Relaxed crystal structures

Hg3CrS2F6 (P-3m1), relaxed in r2SCAN+rVV10:
{"group": "P-3m1", "cell": {"a": 7.438, "c": 4.461}, "sites": [["Hg", "3e", 0.5, 0, 0], ["Cr", "1b", 0, 0, 0.5], ["S", "2d", "1/3", "2/3", 0.2216], ["F", "6i", 0.1169, 0.8831, 0.2695]]}

Mn3CrO8 (P-3m1), relaxed in r2SCAN+rVV10:
{"group": "P-3m1", "cell": {"a": 5.526, "c": 4.187}, "sites": [["Mn", "3e", 0.5, 0, 0], ["Cr", "1b", 0, 0, 0.5], ["O", "2d", "1/3", "2/3", 0.7744], ["O", "6i", 0.167, 0.833, 0.2444]]}

ScCr2N3 (P-3m1), relaxed in r2SCAN+rVV10:
{"group": "P-3m1", "cell": {"a": 3.019, "c": 7.265}, "sites": [["Sc", "1a", 0, 0, 0], ["N", "2d", "1/3", "2/3", 0.1804], ["Cr", "2d", "1/3", "2/3", 0.6617], ["N", "1b", 0, 0, 0.5]]}

Cr3VCl8 (C2/m), relaxed in r2SCAN+rVV10:
{"group": "C2/m", "cell": {"a": 13.202, "b": 6.941, "c": 5.769, "beta": 92.98}, "sites": [["Cr", "2a", 0, 0, 0], ["Cr", "4e", 0.25, 0.25, 0], ["V", "2b", 0, 0.5, 0], ["Cl", "4i", 0.1828, 0, 0.7552], ["Cl", "4i", 0.3415, 0, 0.2223], ["Cl", "8j", 0.0755, 0.2423, 0.2449]]}

Cr3VCl2F6 (C2/m), relaxed in r2SCAN+rVV10:
{"group": "C2/m", "cell": {"a": 11.509, "b": 6.612, "c": 5.016, "beta": 96.74}, "sites": [["Cr", "2a", 0, 0, 0], ["Cr", "4e", 0.25, 0.25, 0], ["V", "2b", 0, 0.5, 0], ["Cl", "4i", 0.1731, 0, 0.6752], ["F", "4i", 0.3604, 0, 0.2117], ["F", "8j", 0.0962, 0.2372, 0.1542]]}

Mn3Cr2Se6 (P-3m1), relaxed in r2SCAN+rVV10:
{"group": "P-3m1", "cell": {"a": 3.717, "c": 18.517}, "sites": [["Mn", "1a", 0, 0, 0], ["Se", "2d", "1/3", "2/3", 0.0858], ["Mn", "2d", "1/3", "2/3", 0.8285], ["Se", "2c", 0, 0, 0.2576], ["Cr", "2d", "1/3", "2/3", 0.3444], ["Se", "2d", "1/3", "2/3", 0.5866]]}

Mn3Cr2S6 (P-3m1), relaxed in r2SCAN+rVV10:
{"group": "P-3m1", "cell": {"a": 3.542, "c": 17.656}, "sites": [["Mn", "1a", 0, 0, 0], ["S", "2d", "1/3", "2/3", 0.0857], ["Mn", "2d", "1/3", "2/3", 0.8289], ["S", "2c", 0, 0, 0.2575], ["Cr", "2d", "1/3", "2/3", 0.3449], ["S", "2d", "1/3", "2/3", 0.5885]]}

NiMn2Cr2Se6 (P-3m1), relaxed in r2SCAN+rVV10:
{"group": "P-3m1", "cell": {"a": 3.673, "c": 18.223}, "sites": [["Ni", "1a", 0, 0, 0], ["Se", "2d", "1/3", "2/3", 0.0778], ["Mn", "2d", "1/3", "2/3", 0.8354], ["Se", "2c", 0, 0, 0.2535], ["Cr", "2d", "1/3", "2/3", 0.342], ["Se", "2d", "1/3", "2/3", 0.587]]}

Mn3Cr2S6 (P-3m1), relaxed in r2SCAN:
{"group": "P-3m1", "cell": {"a": 3.556, "c": 17.972}, "sites": [["Mn", "1a", 0, 0, 0], ["S", "2d", "1/3", "2/3", 0.0845], ["Mn", "2d", "1/3", "2/3", 0.8312], ["S", "2c", 0, 0, 0.2539], ["Cr", "2d", "1/3", "2/3", 0.3401], ["S", "2d", "1/3", "2/3", 0.5946]]}

Mn3Cr2S6 (C2/m), relaxed in r2SCAN+rVV10:
{"group": "C2/m", "cell": {"a": 6.165, "b": 10.676, "c": 6.085, "beta": 109.2}, "sites": [["Cr", "4g", 0, 0.1678, 0], ["Mn", "2c", 0, 0, 0.5], ["Mn", "4h", 0, 0.3344, 0.5], ["S", "4i", 0.2333, 0, 0.2453], ["S", "8j", 0.2533, 0.3255, 0.241]]}

Mn3Cr2S6 (P-31m), relaxed in r2SCAN+rVV10:
{"group": "P-31m", "cell": {"a": 6.077, "c": 5.814}, "sites": [["Cr", "2c", "1/3", "2/3", 0], ["Mn", "1b", 0, 0, 0.5], ["Mn", "2d", "1/3", "2/3", 0.5], ["S", "6k", 0.3404, 0, 0.2382]]}
